Relaxed crystal structures

AgCuAl2Te4 (I-4), relaxed in r2SCANh:
{"group": "I-4", "cell": {"a": 6.199, "c": 12.05}, "sites": [["Ag", "2a", 0, 0, 0], ["Cu", "2c", 0, 0.5, 0.25], ["Al", "2b", 0, 0, 0.5], ["Al", "2d", 0, 0.5, 0.75], ["Te", "8g", 0.2378, 0.2416, 0.3694]]}

CuCdAlTe3 (C2221), relaxed in r2SCAN+rVV10:
{"group": "C222_1", "cell": {"a": 18.644, "b": 6.153, "c": 6.143}, "sites": [["Cu", "4a", 0.0772, 0, 0], ["Al", "4a", 0.4213, 0, 0], ["Cd", "4a", 0.7476, 0, 0], ["Te", "4b", 0, 0.2424, 0.25], ["Te", "8c", 0.1552, 0.7577, 0.2494]]}
